Relaxed structures from a DFT study of an adatom of H on free-standing monolayer 1T-SnS2

They can include metastable forms and reference structures, such as a clean host or a free molecule. Learned potentials proposed many of the starting structures, and made any amorphous part.

A slab (HS72Sn36, charge -1), relaxed in rev-vdW-DF2:
109
Lattice="22.0974 0 0 -11.0487 19.1369 0 0 0 19" pbc="T T F"
S 1.861 1.079 7.642
S 5.55 1.073 7.636
S 9.207 1.065 7.645
S 16.508 1.099 7.63
S 20.383 1.114 7.65
S 7.371 4.248 7.648
S 11.052 4.251 7.65
S 9.214 7.441 7.648
S 12.888 7.442 7.644
S -1.848 7.454 7.645
S 16.585 7.451 7.641
S -3.679 10.627 7.641
S 0.003 10.63 7.647
S 11.053 10.605 7.636
S 14.733 10.628 7.636
S -5.527 13.822 7.636
S -1.835 13.82 7.643
S 1.828 13.821 7.649
S 9.202 13.796 7.644
S 12.907 13.825 7.635
S -7.36 16.993 7.635
S -3.679 17.01 7.638
S -0.002 16.995 7.645
S 12.895 1.064 7.656
S 0 4.249 7.667
S 14.733 4.247 7.655
S 3.689 4.259 7.651
S 18.415 4.26 7.651
S 5.521 7.445 7.654
S 1.852 7.451 7.654
S 3.681 10.619 7.656
S 7.363 10.624 7.654
S 5.527 13.823 7.671
S 7.382 16.876 7.651
S 3.676 17.006 7.654
S 11.044 17.013 7.685
Sn 0.046 0.037 9.127
Sn 3.705 0.006 9.117
Sn 7.373 -0.001 9.125
Sn 18.333 0.047 9.074
Sn 1.85 3.202 9.145
Sn 5.53 3.193 9.132
Sn 9.213 3.189 9.135
Sn 12.895 3.187 9.142
Sn -3.678 6.379 9.131
Sn 0.002 6.381 9.142
Sn 3.685 6.382 9.142
Sn 7.368 6.378 9.137
Sn 11.053 6.375 9.135
Sn 14.734 6.384 9.134
Sn -5.521 9.566 9.124
Sn -1.839 9.567 9.129
Sn 1.842 9.568 9.138
Sn 5.523 9.566 9.143
Sn 9.208 9.562 9.134
Sn 12.894 9.563 9.125
Sn 7.358 12.744 9.149
Sn 11.054 12.736 9.118
Sn -7.363 12.754 9.119
Sn -3.681 12.756 9.124
Sn 0.003 12.756 9.132
Sn 3.683 12.755 9.146
Sn -9.195 15.94 9.127
Sn -5.519 15.946 9.119
Sn -1.838 15.945 9.127
Sn 1.843 15.943 9.135
Sn 9.198 15.89 9.127
Sn -0.003 19.133 9.135
Sn -1.844 3.194 9.162
Sn 16.576 3.21 9.153
Sn 5.518 15.948 9.165
Sn 3.666 19.124 9.155
S 0.029 2.134 10.642
S 3.701 2.141 10.619
S 7.37 2.124 10.615
S 11.044 2.137 10.623
S 14.727 2.129 10.627
S -1.842 5.327 10.63
S 1.867 5.316 10.635
S 5.527 5.311 10.621
S 9.214 5.312 10.62
S 12.879 5.315 10.623
S 16.566 5.335 10.623
S -3.683 8.511 10.615
S 0.003 8.52 10.623
S 3.684 8.504 10.628
S 7.371 8.505 10.623
S 11.053 8.503 10.615
S 14.729 8.524 10.615
S -5.53 11.691 10.608
S -1.839 11.692 10.614
S 1.83 11.683 10.625
S 5.537 11.672 10.638
S 9.204 11.672 10.621
S 12.899 11.683 10.607
S -7.355 14.878 10.609
S -3.683 14.89 10.609
S -0.005 14.88 10.618
S 3.673 14.879 10.634
S 7.375 14.856 10.644
S 11.072 14.868 10.62
S -9.181 18.062 10.619
S -5.51 18.072 10.607
S -1.86 18.067 10.617
S 1.821 18.071 10.626
S 18.404 2.26 10.665
S 5.402 18.017 10.667
S 9.369 17.982 10.803
H 10.461 17.351 11.37
